Relaxed point defects in AgHg2InS4 (Cm)

Each is one defect in a periodic cell, named by the atoms that it adds and removes. Nearby atoms may have rearranged, and its site needn't be the most stable one. Unless it was free, the lattice is the bulk crystal's, which may come from another functional.

S in place of one Hg atom (Ag6Hg11In6S25, charge +2), loosely relaxed in r2SCAN+rVV10:
48
Lattice="4.3053 -6.1833 6.4203 4.3053 6.1833 6.4203 -10.8167 -6.1833 6.3277" pbc="T T T"
Ag 0.04 0.003 0.068
In -1.566 -2.112 2.968
S -1.558 -0.004 4.405
S -1.467 -4.147 4.478
S -5.283 -4.191 5.109
S 2.147 -2.022 5.232
S 2.136 2.03 5.237
Hg 0.827 -4.136 5.696
Hg 0.683 -0.001 5.658
Ag 4.307 -2.087 6.441
Ag 4.291 2.081 6.45
Ag -3.141 -4.215 6.458
S -3.046 -2.014 7.666
S 4.513 -0.004 7.748
S 4.618 -4.113 7.812
S 4.621 4.113 7.805
S -2.879 -6.18 8.093
S -6.971 -6.177 8.187
S 0.563 -4.043 8.233
S 0.495 0.001 8.264
Hg -0.865 -2.085 9.004
Hg -0.88 2.087 9.001
Hg -8.415 -8.179 9.115
Hg -8.417 -4.173 9.124
In -4.84 -2.046 9.316
S -1.179 -6.187 9.371
In 2.733 -4.078 9.391
In 2.694 -0.002 9.406
In -4.945 -6.197 9.573
S -4.786 -0.004 10.829
S -4.753 -8.324 10.879
S -4.775 -4.057 10.878
S 2.822 -2.037 10.902
S -1.511 -6.184 11.343
S -0.989 -2 11.534
S 6.511 -0.002 11.616
Hg -2.483 0.001 11.903
Hg 5.116 -2.034 12.122
Hg -2.533 -8.586 12.201
Hg -2.574 -3.77 12.186
Ag 0.864 -6.186 12.567
Ag 1.144 -1.952 12.892
S 1.256 -4.17 14.078
S -2.782 -8.22 14.677
S -2.779 -4.139 14.67
S 4.872 -2.146 14.659
Hg -4.259 -6.17 15.493
In -0.535 -4.151 15.736

S in place of one Hg atom (Ag6Hg11In6S25, charge +1, atomic moments summing to 0.7 μB), loosely relaxed in r2SCAN+rVV10:
48
Lattice="4.3053 -6.1833 6.4203 4.3053 6.1833 6.4203 -10.8167 -6.1833 6.3277" pbc="T T T"
In -1.559 -2.106 2.967
S -1.593 -0.004 4.439
S -1.466 -4.151 4.481
S -5.244 -4.179 5.08
S 2.15 -1.993 5.213
S 2.142 2.002 5.218
Hg 0.849 -4.113 5.673
Hg 0.648 0.002 5.691
Ag -10.74 -6.19 6.355
Ag 4.305 2.097 6.429
Ag -3.122 -4.241 6.493
S -3.051 -1.989 7.646
S 4.508 -0.009 7.727
S 4.615 -4.133 7.814
S 4.618 4.12 7.814
S -6.926 -6.173 8.148
S -2.864 -6.184 8.153
S 0.59 -4.079 8.205
S 0.478 0.004 8.292
Hg -0.861 -2.157 8.963
Hg -0.861 2.171 8.957
Hg -8.434 -8.131 9.106
Hg -8.439 -4.208 9.113
In -4.833 -2.044 9.305
In 2.741 -4.09 9.382
In 2.7 0 9.386
S -1.238 -6.194 9.475
In -4.941 -6.184 9.597
S -4.758 -0.002 10.818
S -4.727 -8.334 10.869
S -4.74 -4.035 10.874
S 2.829 -2.037 10.896
S -1.668 -6.179 11.423
S -0.94 -2.002 11.505
S 6.525 0 11.625
Hg -2.431 0.001 11.83
Hg 5.142 -2.06 12.091
Hg -2.55 -8.657 12.276
Hg -2.566 -3.7 12.268
Ag 0.711 -6.19 12.499
Ag -6.498 -8.299 12.748
Ag 1.18 -1.95 12.923
S 1.257 -4.207 14.062
S 4.906 -2.104 14.625
S -2.789 -8.213 14.718
S -2.785 -4.138 14.714
Hg -4.339 -6.165 15.515
In -0.524 -4.148 15.723

S in place of one In atom (Ag6Hg12In5S25, charge +1), loosely relaxed in r2SCAN+rVV10:
48
Lattice="4.3053 -6.1833 6.4203 4.3053 6.1833 6.4203 -10.8167 -6.1833 6.3277" pbc="T T T"
In -1.565 -2.066 3.005
S -1.549 -4.133 4.494
S -1.654 -0.006 4.507
S -5.421 -4.051 5.158
S 2.143 -2.018 5.326
S 2.143 2.017 5.328
Hg 0.789 -4.128 5.562
Hg 0.651 -0.001 5.555
Ag -10.761 -6.188 6.341
Ag -3.277 -4.077 6.43
Ag 4.332 -2.152 6.62
Ag 4.348 2.143 6.603
S -3.318 -6.183 7.812
S -2.966 -2.046 7.781
S 4.572 -0.002 7.86
S 4.671 4.201 7.95
S 4.666 -4.213 7.953
S -6.634 -6.185 8.185
S 0.533 0.001 8.249
S 0.522 -4.152 8.25
S -4.852 -6.188 9.103
Hg -0.799 -2.043 9.108
Hg -0.798 2.053 9.109
Hg -8.335 -8.528 9.238
Hg -8.353 -3.801 9.247
Hg -0.557 -6.177 9.363
In 2.733 -4.132 9.428
In -4.85 -2.022 9.354
In 2.719 -0.006 9.418
S -5.03 -8.474 10.903
S -5.022 -3.901 10.888
S 2.752 -2.059 10.915
S -4.771 -0.003 10.851
S -1.125 -2.146 11.574
S 6.487 -0.003 11.625
S -1.342 -6.195 11.657
Hg -2.377 -0.004 11.73
Hg -2.763 -8.317 11.779
Hg -2.757 -4.085 11.769
Hg 5.089 -2.059 11.991
Ag 1.014 -2.103 12.847
Ag 0.863 -6.173 12.856
S 1.338 -4.127 14.209
S -2.706 -8.213 14.523
S -2.703 -4.139 14.518
S 4.832 -2.03 14.674
Hg -4.049 -6.167 15.466
In -0.548 -4.162 15.782

Ag in place of one S atom (Ag7Hg12In6S23, charge +1), relaxed in r2SCAN+rVV10:
48
Lattice="4.3053 -6.1833 6.4203 4.3053 6.1833 6.4203 -10.8167 -6.1833 6.3277" pbc="T T T"
In -1.663 -2.057 2.953
S -1.572 -4.12 4.428
S -1.73 0.005 4.478
S -5.651 -3.936 5.184
S 2.068 -2.039 5.185
S 2.049 2.049 5.166
Hg 0.734 -4.124 5.615
Hg 0.689 -0.001 5.653
Ag -3.4 -4.274 6.179
Ag 4.238 2.016 6.404
Ag -2.918 -0.079 7.607
S -3.146 -6.209 7.781
S 4.502 -4.103 7.758
S 4.576 -0.022 7.807
S 4.464 4.111 7.774
S -3 -2.391 7.85
S -7.171 -6.184 8.248
S 0.442 -4.151 8.281
S 0.458 0.013 8.305
Hg -8.528 -8.336 9.015
Hg -8.488 -3.996 9
Hg -1.044 -6.169 9.079
Hg -0.788 -2.061 9.221
Hg -0.89 2.091 9.175
In -4.995 -6.219 9.402
In 2.688 -4.129 9.359
In -4.88 -2.162 9.442
In 2.733 0.004 9.371
S 2.745 -2.064 10.838
S -4.761 -0.013 10.809
S -4.676 -8.221 10.891
S -4.752 -4.212 10.925
Ag 0.132 -6.03 11.614
S -1.353 -2.24 11.629
S 6.423 0.011 11.625
Hg -2.168 -7.646 11.871
Hg -2.287 -4.671 11.87
Hg 5.052 -2.037 12.04
Hg -2.468 0.01 12.093
Ag 0.926 -1.929 12.583
Ag -6.499 -8.211 12.657
Ag -6.458 0 12.713
S 1.246 -3.939 14.164
S -2.687 -8.221 14.558
S -2.734 -4.129 14.559
S 4.714 -2.03 14.696
Hg -4.071 -6.187 15.477
In -0.597 -4.073 15.827

Ag in place of one S atom (Ag7Hg12In6S23, charge +3), loosely relaxed in r2SCAN+rVV10:
48
Lattice="4.3053 -6.1833 6.4203 4.3053 6.1833 6.4203 -10.8167 -6.1833 6.3277" pbc="T T T"
In -1.563 -2.076 2.995
S -1.455 -4.168 4.396
S -1.63 0.002 4.465
S -5.321 -4.04 4.946
S 2.164 -1.992 5.259
S 2.161 2.015 5.259
Hg 0.823 -4.069 5.591
Hg 0.653 0.012 5.72
Ag -3.166 -4.448 6.223
Ag -3.102 -0.003 6.564
S -3.32 -2.214 7.525
S 4.424 -0.021 7.666
S 4.564 -4.228 7.793
S 4.576 4.17 7.801
S -2.904 -6.185 7.951
S -6.893 -6.177 8.202
S 0.527 -3.964 8.261
S 0.317 0.005 8.286
Hg -0.475 -6.182 8.561
Hg -1.228 -2.043 8.854
Hg -1.201 2.075 8.862
Hg -8.559 -7.97 9.15
Hg -8.57 -4.381 9.15
In 2.583 -0.002 9.3
In 2.736 -4.104 9.411
Hg 6.069 0.025 9.396
In -4.768 -6.186 9.505
In -4.854 -2.125 9.471
S 2.849 -2.015 10.818
S -4.528 -0.001 10.801
S -4.656 -8.253 10.961
S -4.652 -4.117 10.961
S -1.018 -2.128 11.357
S 6.534 0.019 11.749
Hg 5.143 -2.077 11.987
Hg -2.173 0.008 12.017
Hg -2.608 -8.772 12.495
Hg -2.593 -3.595 12.482
Ag 1.129 -1.738 12.638
Ag -6.262 -0.04 12.588
Ag -6.459 -8.382 12.762
Ag -6.456 -4.039 12.752
Ag -1.486 -6.189 13.68
S 1.012 -3.971 13.948
S 4.849 -2.205 14.666
S -2.815 -4.232 14.839
S -2.834 -8.137 14.855
In -0.53 -4.062 15.883

Ag in place of one S atom (Ag7Hg12In6S23, charge -1), loosely relaxed in r2SCAN+rVV10:
48
Lattice="4.3053 -6.1833 6.4203 4.3053 6.1833 6.4203 -10.8167 -6.1833 6.3277" pbc="T T T"
In -1.617 -2.1 2.926
S -1.552 -4.116 4.467
S -1.716 -0.018 4.477
S -5.516 -4.019 5.222
S 2.191 1.962 5.238
S 2.036 -2.009 5.368
Hg 0.581 0.047 5.607
Hg 0.729 -4.136 5.68
Ag -3.29 -3.901 6.367
S -3.179 -6.036 7.604
S 4.41 -4.104 7.788
S -3.118 -1.856 7.753
S 4.582 4.087 7.838
S 4.616 0.03 7.859
S -7.132 -6.216 8.289
S 0.363 -4.098 8.333
S 0.561 0.001 8.272
S -7.035 -2.213 8.55
Hg -8.665 -4.304 9.081
Hg -0.987 -1.899 9.08
Hg -8.474 -8.333 9.23
Hg -1.007 -6.051 9.198
Hg -0.817 2.013 9.16
In -4.875 -6.117 9.351
In 2.594 -4.124 9.419
In 2.763 -0.015 9.426
In -4.777 -2.141 9.575
S -4.737 -8.173 10.841
Hg -1.99 -7.883 10.838
S -4.446 -4.197 10.931
S 2.787 -2.081 10.896
S -4.729 0.036 10.898
S -1.162 -2.076 11.542
S 6.398 -0.006 11.711
Hg -1.613 -4.523 12.06
Hg 5.123 -2.155 12.081
Hg -2.432 0.032 12.138
Ag -6.307 -4.145 12.631
Ag -6.452 -8.165 12.711
Ag 0.659 -6.055 12.673
Ag 1.052 -2.02 12.825
Ag -6.471 -0.047 12.756
Ag -1.941 -6.75 13.403
S 1.324 -4.095 14.227
S 4.829 -2.112 14.638
S -2.753 -4.058 14.759
Hg -4.065 -6.177 15.568
In -0.527 -4.064 15.847

Ag in place of one S atom (Ag7Hg12In6S23, charge -3), relaxed in r2SCAN+rVV10:
48
Lattice="4.3053 -6.1833 6.4203 4.3053 6.1833 6.4203 -10.8167 -6.1833 6.3277" pbc="T T T"
In -1.52 -2.079 3.019
S -1.292 -4.151 4.406
S -1.385 0.041 4.375
S 1.835 -1.979 4.642
S 1.831 2.194 5.155
S -5.377 -4.357 5.321
Hg 0.914 -0.023 5.943
Hg 1.115 -3.974 5.976
Ag -3.047 -4.094 6.232
S 4.358 -4.061 7.544
S 4.481 -0.067 7.543
S 4.271 3.949 7.524
S -3.084 -2.007 7.649
S -2.663 -6.129 7.683
Hg -8.667 -7.172 7.888
S 0.467 -4.169 8.38
S 0.492 -0.069 8.415
S 0.407 -8.255 8.631
In -4.901 -6.141 8.867
Hg -8.619 -4.501 8.884
Hg -1.233 -2.116 9.207
In 2.815 0.023 9.349
Hg -1.088 1.905 9.288
In 2.735 -4.069 9.366
In -4.896 -2.01 9.374
Hg -1.075 -6.141 9.551
Ag -7.204 -6.362 10.317
S -4.629 -8.29 10.749
S -4.543 -4.043 10.767
S 3.091 -2.025 10.757
S -4.613 0.021 10.762
S 6.3 0.042 11.411
S -0.667 -2.335 11.539
S -1.281 -6.252 11.953
Hg -2.532 -8.526 12.164
Ag -6.604 -4.258 12.245
Ag -6.754 -8.306 12.287
Hg -2.512 -3.909 12.303
Ag 1.16 -6.099 12.581
Hg 5.225 -1.875 12.615
Ag 1.543 -2.024 12.756
Hg -2.174 -0.402 12.783
S 1.3 -4.124 14.148
S -2.87 -8.382 14.788
S -2.878 -3.944 14.826
Hg -4.176 -6.139 15.194
In -0.59 -4.154 15.762
Ag -2.258 -6.209 18.883

Ag in place of one S atom (Ag7Hg12In6S23, charge +2, atomic moments summing to 0.8 μB), relaxed in r2SCAN+rVV10:
48
Lattice="4.3053 -6.1833 6.4203 4.3053 6.1833 6.4203 -10.8167 -6.1833 6.3277" pbc="T T T"
In -1.657 -2.094 3.037
S -1.464 -4.135 4.501
S -1.658 -0.005 4.512
S -5.373 -4.142 5.062
S 2.201 -2.032 5.273
S 2.205 2.031 5.265
Hg 0.71 0.004 5.623
Hg 0.794 -4.062 5.794
Ag -10.673 -6.208 6.379
Ag -3.199 -4.166 6.417
S -3.211 -1.926 7.581
S -2.979 -6.194 7.839
S 4.505 -4.119 7.806
S 4.503 4.09 7.818
S 4.614 -0.01 7.866
S 0.546 0.013 8.236
S -7.06 -6.17 8.29
S 0.407 -4.031 8.404
Hg -1.161 -1.8 8.966
Hg -1.166 1.824 8.984
Hg -8.535 -8.177 9.125
Hg -0.764 -6.176 9.132
Hg -8.537 -4.127 9.114
In -4.844 -6.186 9.428
In -4.836 -2.103 9.442
In 2.658 -4.106 9.455
In 2.714 -0.009 9.454
S -4.545 -8.223 10.889
S -4.537 -4.145 10.885
S 2.848 -2.06 10.918
S -4.697 -0.003 10.884
Hg -1.848 -7.956 11.481
Hg -1.837 -4.421 11.451
S -1.067 -2.043 11.465
S 6.433 0.004 11.87
Hg 5.114 -2.115 12.208
Hg -2.439 -0.007 12.161
Ag 0.338 -6.183 12.289
Ag -6.344 -8.215 12.761
Ag -6.342 -4.176 12.756
Ag 1.106 -2.041 12.827
Ag -2.249 -6.174 13.479
S 1.093 -4.268 14.005
S -2.751 -8.239 14.783
S -2.753 -4.097 14.767
S 4.706 -2.142 14.82
Hg -4.215 -6.14 15.766
In -0.537 -4.088 15.866

Ag in place of one S atom (Ag7Hg12In6S23, charge -2, atomic moments summing to 0.6 μB), loosely relaxed in r2SCAN+rVV10:
48
Lattice="4.3053 -6.1833 6.4203 4.3053 6.1833 6.4203 -10.8167 -6.1833 6.3277" pbc="T T T"
In -1.537 -2.097 3.011
S -1.358 -4.174 4.418
S -1.453 0.01 4.389
S 1.833 -2.018 4.653
S 1.926 2.047 5.14
S -5.338 -4.258 5.345
Hg 0.985 -4.066 5.887
Hg 0.777 -0.125 5.943
Ag -3.004 -4.185 6.317
Ag -3.124 0.038 6.305
S 4.378 -4.111 7.545
S 4.516 -0.133 7.591
S 4.327 3.933 7.586
S -3.007 -2.068 7.677
Hg -8.545 -7.259 7.826
S -2.878 -6.207 7.77
S 0.452 -4.126 8.36
S 0.493 -0.034 8.421
Hg -8.621 -4.293 8.849
In -4.941 -6.109 9.183
Hg -1.119 -2.076 9.248
In 2.818 -0.007 9.348
Hg -1.061 1.948 9.303
Hg -0.973 -6.184 9.351
In 2.73 -4.127 9.352
In -4.828 -2.029 9.36
Ag -7.364 -6.323 10.289
S -4.674 0.032 10.717
S -4.628 -8.322 10.828
S 3.016 -2.074 10.77
S -4.501 -3.994 10.851
S 6.344 0.002 11.428
S -0.844 -2.07 11.657
S -1.151 -6.224 11.8
Hg -2.482 -8.387 12.129
Ag -6.779 -8.3 12.285
Hg -2.366 -4.001 12.268
Ag -6.526 -4.304 12.352
Hg 5.193 -1.987 12.438
Hg -2.396 -0.074 12.58
Ag 1.435 -2.028 12.717
S 1.328 -4.105 14.157
S -2.803 -8.33 14.753
S -2.848 -3.898 14.786
S 4.739 -2.108 14.929
Hg -4.133 -6.077 15.234
In -0.57 -4.121 15.738
Ag -2.23 -6.275 18.92

Hg in place of one S atom (Ag6Hg13In6S23, charge +2), relaxed in r2SCAN+rVV10:
48
Lattice="4.3053 -6.1833 6.4203 4.3053 6.1833 6.4203 -10.8167 -6.1833 6.3277" pbc="T T T"
In -1.549 -2.083 2.966
S -1.523 -4.142 4.43
S -1.577 -0.007 4.426
S -5.411 -4.068 5.159
S 2.128 -2.043 5.27
S 2.122 2.051 5.268
Hg 0.765 -4.112 5.579
Hg 0.723 0.003 5.634
Ag -3.201 -4.217 6.312
Ag 4.315 -2.107 6.462
Ag 4.306 2.086 6.46
Ag -2.85 -0.005 6.584
S -3.057 -2.152 7.717
S -2.991 -6.188 7.819
S 4.601 -4.161 7.809
S 4.54 -0.009 7.765
S 4.601 4.139 7.809
S -7.017 -6.178 8.226
S 0.53 -4.033 8.274
S 0.459 0.003 8.277
Hg -0.664 -6.185 8.671
Hg -8.468 -8.161 9.141
Hg -8.465 -4.186 9.139
Hg -0.952 -2.013 9.098
Hg -0.946 2.027 9.098
In -4.835 -6.197 9.392
In 2.756 -4.116 9.387
In -4.857 -2.05 9.353
In 2.697 -0.005 9.358
S -4.824 -8.268 10.842
S -4.827 -4.12 10.84
S 2.776 -2.05 10.848
S -4.711 -0.005 10.828
S -1.105 -2.112 11.581
Hg -1.066 -6.191 11.651
S 6.459 0.004 11.72
Hg 5.065 -2.06 11.983
Hg -2.398 0.002 12.033
Hg -2.774 -3.804 12.249
Hg -2.779 -8.569 12.265
Ag 1.104 -1.977 12.737
Ag -6.411 -0.012 12.717
S 1.255 -4.044 14.141
S -2.807 -8.198 14.739
S -2.801 -4.152 14.73
S 4.841 -2.149 14.683
Hg -4.311 -6.156 15.59
In -0.547 -4.151 15.771

Hg in place of one S atom (Ag6Hg13In6S23, charge -2), relaxed in r2SCAN+rVV10:
48
Lattice="4.3053 -6.1833 6.4203 4.3053 6.1833 6.4203 -10.8167 -6.1833 6.3277" pbc="T T T"
In -1.466 -2.137 2.91
S -1.3 -0.08 4.387
S -1.528 -4.144 4.454
S 2.173 2.067 5.201
S -5.662 -3.832 5.306
S 2.101 -2.061 5.313
Hg 0.72 -4.13 5.742
Hg 0.888 0.052 5.916
Ag -3.359 -4.12 6.288
Ag -2.53 -0.013 6.655
S -3.215 -6.281 7.47
S 4.669 4.074 7.747
S 4.551 -4.135 7.822
S -2.992 -2.126 7.756
S 4.536 -0.023 7.868
S -7.21 -6.134 8.12
S 0.457 -4.234 8.283
S 0.384 -0.076 8.482
In -4.96 -6.183 9.149
Hg -8.384 -4.03 9.059
Hg -8.442 -8.108 9.194
Hg -0.918 -2.354 9.309
In -4.87 -2.036 9.327
Hg -0.745 2.2 9.339
Hg -1.342 -6.833 9.369
In 2.677 -4.166 9.368
In 2.68 -0.047 9.434
S -4.881 -4.156 10.642
S -4.913 -8.158 10.72
S -4.785 0.024 10.781
S 2.681 -2.124 10.905
Hg -0.047 -5.024 11.315
S -1.681 -2.232 11.659
S 6.396 -0.023 11.675
Hg -2.444 -7.556 11.854
Hg -2.326 0.112 11.899
Hg 4.994 -2.097 12.009
Hg -2.81 -4.889 12.322
Ag 0.651 -2.269 12.637
Ag -6.43 -8.258 12.744
Ag -6.385 -4.191 12.694
Ag -6.463 -0.011 12.72
S 1.41 -4.047 14.306
S -2.756 -8.187 14.563
S 4.993 -2.218 14.593
S -2.818 -4.028 14.849
Hg -4.075 -6.195 15.539
In -0.535 -4.075 15.792

Hg in place of one S atom (Ag6Hg13In6S23, charge -4), relaxed in r2SCAN+rVV10:
48
Lattice="4.3053 -6.1833 6.4203 4.3053 6.1833 6.4203 -10.8167 -6.1833 6.3277" pbc="T T T"
In -1.776 -2.018 2.87
S -1.537 -4.095 4.308
S -1.467 0.012 4.294
S 1.828 2.128 4.696
S -5.431 -4.263 5.36
Hg 0.835 0.063 5.646
Hg 0.657 -4.01 5.655
Ag -3.079 0.052 6.223
S 1.986 -2.063 6.307
Ag -3.123 -4.061 6.358
S 3.885 3.926 7.311
S -2.881 -6.182 7.634
S 4.556 -0.038 7.598
S -2.972 -1.983 7.733
S 4.605 -4.264 7.802
S 0.418 0.201 8.338
S 0.332 -4.271 8.382
Hg -7.754 -4.479 8.513
In -5.098 -6.247 8.957
Hg -0.801 -2.018 9.056
In 2.655 -4.035 9.188
In 2.719 -0.009 9.228
Hg -1.278 -6.136 9.448
In -4.75 -1.952 9.439
Hg -1.076 2.1 9.357
Hg -7.57 -7.135 10.216
S -4.68 -4.114 10.716
S 2.845 -2.018 10.71
S -4.439 -8.316 10.842
S -4.557 0.051 10.903
S -1.053 -2.047 11.522
S 6.193 0.082 11.465
S -1.161 -6.243 11.842
Hg -2.485 -4.054 12.075
Ag -6.785 -4.438 12.203
Hg 5.173 -2.138 12.323
Ag -6.301 -8.6 12.464
Hg -2.491 -8.449 12.515
Ag 1.184 -2.075 12.656
Hg -2.388 -0.171 12.91
S 1.338 -4.107 14.14
Hg -4.554 -1.421 14.141
S -2.634 -3.862 14.707
S 4.543 -1.99 14.801
S -2.702 -7.832 14.933
Hg -4.246 -5.675 15.329
In -0.453 -4.161 15.827
Ag -2.34 -6.034 18.851

Hg in place of one S atom (Ag6Hg13In6S23, charge +1, atomic moments summing to 0.6 μB), loosely relaxed in r2SCAN+rVV10:
48
Lattice="4.3053 -6.1833 6.4203 4.3053 6.1833 6.4203 -10.8167 -6.1833 6.3277" pbc="T T T"
In -1.573 -2.093 2.915
S -1.52 -4.137 4.407
S -1.577 -0.001 4.384
S -5.465 -4.002 5.151
S 2.126 -2.012 5.28
S 2.129 2.018 5.275
Hg 0.765 -4.094 5.569
Hg 0.674 0.006 5.653
Ag -3.226 -4.242 6.286
Ag -2.787 -0.009 6.575
S -3.062 -2.155 7.695
S 4.519 -0.009 7.746
S -2.931 -6.197 7.779
S 4.617 -4.175 7.814
S 4.62 4.151 7.807
S -7.001 -6.179 8.185
S 0.541 -4.032 8.193
S 0.41 0.003 8.309
Hg -0.68 -6.194 9.055
Hg -0.934 -2.096 9.087
Hg -0.926 2.118 9.087
Hg -8.458 -8.119 9.162
Hg -8.453 -4.229 9.157
In -4.796 -6.183 9.31
In 2.724 -4.091 9.337
In 2.667 0 9.338
In -4.843 -2.036 9.352
S -4.816 -8.242 10.805
S -4.817 -4.125 10.8
S 2.78 -2.046 10.827
S -4.681 0 10.825
S -1.172 -2.186 11.57
S 6.443 0.003 11.722
Hg -1.041 -6.194 11.768
Hg 5.073 -2.084 11.968
Hg -2.33 -0.001 11.997
Hg -2.788 -8.411 12.327
Hg -2.78 -3.988 12.321
Ag 1.067 -1.968 12.698
Ag -6.418 -0.01 12.686
Ag -6.482 -8.32 12.776
Ag -6.477 -4.074 12.764
S 1.25 -4.044 14.122
S 4.861 -2.157 14.598
S -2.827 -8.218 14.818
S -2.826 -4.128 14.822
Hg -4.354 -6.161 15.593
In -0.536 -4.146 15.772

Hg in place of one S atom (Ag6Hg13In6S23, charge -1, atomic moments summing to 0.7 μB), relaxed in r2SCAN+rVV10:
48
Lattice="4.3053 -6.1833 6.4203 4.3053 6.1833 6.4203 -10.8167 -6.1833 6.3277" pbc="T T T"
In -1.534 -2.106 2.949
S -1.335 -0.052 4.411
S -1.552 -4.145 4.453
S 2.176 -2.086 5.208
S -5.568 -3.823 5.253
S 2.125 2.124 5.251
Hg 0.713 -4.078 5.711
Hg 0.944 0.004 5.78
Ag -3.327 -4.247 6.349
Ag -2.554 -0.086 6.664
S -3.14 -6.34 7.648
S 4.56 4.086 7.73
S 4.566 -4.132 7.827
S -3 -2.189 7.77
S 4.555 -0.053 7.845
S -7.206 -6.127 8.138
S 0.479 -4.166 8.258
S 0.438 -0.079 8.392
Hg -8.492 -8.181 9.062
Hg -8.417 -4.027 9.113
In -5.003 -6.225 9.23
Hg -0.898 -2.267 9.308
Hg -0.752 2.077 9.255
Hg -1.211 -6.534 9.378
In 2.697 -4.136 9.368
In -4.855 -2.056 9.354
In 2.71 -0.043 9.422
S -4.848 -8.237 10.725
S -4.885 -4.18 10.698
S -4.811 0.022 10.784
S 2.682 -2.099 10.917
Hg -0.019 -4.863 11.398
S -1.665 -2.175 11.657
S 6.374 0.009 11.662
Hg -2.348 -7.67 11.891
Hg -2.4 0.172 11.917
Hg 4.968 -2.034 12.102
Hg -2.873 -5.031 12.247
Ag 0.651 -2.217 12.648
Ag -6.392 -8.281 12.715
Ag -6.428 -4.211 12.723
S 1.391 -4.087 14.266
S -2.738 -8.222 14.603
S -2.81 -4.084 14.701
S 4.863 -2.097 14.703
Hg -4.078 -6.221 15.542
In -0.564 -4.113 15.742
Ag -2.195 -6.166 19.138

Hg in place of one In atom (Ag6Hg13In5S24, charge -1), loosely relaxed in r2SCAN+rVV10:
48
Lattice="4.3053 -6.1833 6.4203 4.3053 6.1833 6.4203 -10.8167 -6.1833 6.3277" pbc="T T T"
In -1.591 -2.059 2.959
S -1.521 -4.119 4.425
S -1.544 -0.002 4.447
S -5.42 -4.126 5.225
S 2.104 -2.066 5.243
S 2.101 2.069 5.243
Hg 0.732 -4.122 5.693
Hg 0.737 0.001 5.66
Ag -3.184 -4.088 6.373
Ag -3.232 0.001 6.375
S -2.854 -6.188 7.638
S 4.564 -4.13 7.823
S -2.985 -2.045 7.785
S 4.578 -0.003 7.814
S 4.565 4.122 7.822
S -7.141 -6.178 8.219
S 0.49 -4.122 8.308
S 0.494 0.001 8.292
Hg -8.413 -8.215 9.096
Hg -8.412 -4.135 9.096
Hg -4.775 -6.206 9.208
Hg -0.946 -6.19 9.199
Hg -0.891 -2.062 9.181
Hg -0.888 2.064 9.183
In 2.714 -4.128 9.382
In -4.838 -2.083 9.374
In 2.722 0 9.376
S -4.818 -4.083 10.847
S 2.779 -2.064 10.846
S -4.787 -0.004 10.819
S -4.81 -8.299 10.856
S -1.122 -2.061 11.644
S -1.151 -6.181 11.66
S 6.418 0.003 11.663
Hg -2.562 -8.266 12.001
Hg -2.577 -4.103 11.993
Hg 5.035 -2.054 12.102
Hg -2.533 0.001 12.086
Ag -6.493 -4.118 12.749
Ag -6.473 -0.005 12.742
Ag -6.488 -8.256 12.751
Ag 1.109 -2.104 12.787
S 1.323 -4.141 14.208
S -2.747 -8.237 14.662
S -2.745 -4.118 14.66
S 4.797 -2.063 14.722
Hg -4.107 -6.172 15.518
In -0.532 -4.113 15.793

In in place of one S atom (Ag6Hg12In7S23, charge +1), loosely relaxed in r2SCAN+rVV10:
48
Lattice="4.3053 -6.1833 6.4203 4.3053 6.1833 6.4203 -10.8167 -6.1833 6.3277" pbc="T T T"
Ag 0.015 -0.018 0.042
In -1.644 -2.084 3.025
S -1.56 -4.122 4.53
S -1.59 -0.009 4.511
S -5.483 -4.052 5.19
S 2.093 -2.123 5.224
S 2.102 2.115 5.182
Hg 0.832 0.001 5.396
Hg 0.701 -4.161 5.813
Ag -3.313 -4.088 6.422
Ag 4.257 -2.023 6.473
Ag 4.226 2.006 6.481
Ag -2.763 0.01 6.726
S -3.11 -6.161 7.756
S 4.458 -4.117 7.826
S 4.477 4.093 7.835
S -2.939 -2.142 7.931
S 4.626 -0.008 7.875
S -7.305 -6.192 8.211
S 0.676 0.003 8.194
S 0.391 -4.229 8.437
Hg -8.509 -3.946 9.016
Hg -8.51 -8.433 9.063
Hg -0.654 -1.928 9.131
In -5.053 -6.217 9.187
Hg -0.622 1.943 9.165
In -4.888 -2.086 9.435
In 2.661 -4.117 9.46
In 2.817 -0.01 9.498
Hg -1.087 -6.132 9.563
S -4.91 -8.181 10.81
S -4.935 -4.22 10.805
S -4.787 -0.013 10.883
S 2.758 -2.074 10.955
Hg -2.36 -8.085 11.087
Hg -2.47 -4.128 11.224
S -1.112 -2.119 11.612
S 6.413 -0.004 11.7
Hg -2.471 -0.001 12.079
Hg 5.023 -2.046 12.252
Ag 1.041 -2.083 12.882
In -1.247 -6.183 13.144
S 1.385 -4.041 14.374
S -2.667 -8.195 14.511
S -2.67 -4.159 14.525
S 4.712 -1.959 14.838
Hg -4.077 -6.186 15.584
In -0.566 -4.111 15.863

In in place of one S atom (Ag6Hg12In7S23, charge +3), loosely relaxed in r2SCAN+rVV10:
48
Lattice="4.3053 -6.1833 6.4203 4.3053 6.1833 6.4203 -10.8167 -6.1833 6.3277" pbc="T T T"
In -1.518 -2.092 2.947
S -1.442 -4.139 4.43
S -1.543 -0.004 4.418
S 2.156 -1.995 5.115
S 2.165 2.018 5.128
S -5.428 -4.23 5.257
Hg 0.862 -4.109 5.607
Hg 0.709 0.018 5.664
Ag -3.151 -3.913 6.236
Ag -10.785 -6.179 6.346
Ag -3.072 0.014 6.563
In -4.2 -6.166 7.609
S 4.524 -4.065 7.683
S 4.527 4.063 7.672
S -2.937 -2.117 7.843
S 4.641 -0.014 7.811
S 0.537 -4.119 8.25
S 0.518 -0.004 8.274
S -6.901 -6.17 8.401
Hg -8.537 -8.265 8.928
Hg -8.547 -4.087 8.947
Hg -0.762 -2.084 9.178
Hg -0.757 2.071 9.196
In -4.886 -2.11 9.317
Hg -0.313 -6.192 9.418
In 2.777 -4.101 9.372
In 2.751 -0.004 9.35
In -6.077 -6.186 10.712
S -4.932 0.006 10.735
S -4.583 -8.236 10.8
S -4.598 -4.124 10.798
S 2.847 -2.048 10.856
Hg -2.64 -0.031 11.552
S 6.468 -0.002 11.644
S -1.024 -6.191 11.724
S -1.112 -1.987 11.664
Hg 5.14 -2.061 12.03
Hg -2.392 -8.252 12.101
Hg -2.404 -4.138 12.08
Ag -6.441 -8.184 12.607
Ag -6.432 -4.207 12.633
Ag 1.154 -2.233 12.691
S 1.381 -4.053 14.273
S -2.774 -8.254 14.647
S -2.763 -4.098 14.638
S 4.847 -2.08 14.676
Hg -4.05 -6.165 15.525
In -0.573 -4.065 15.738
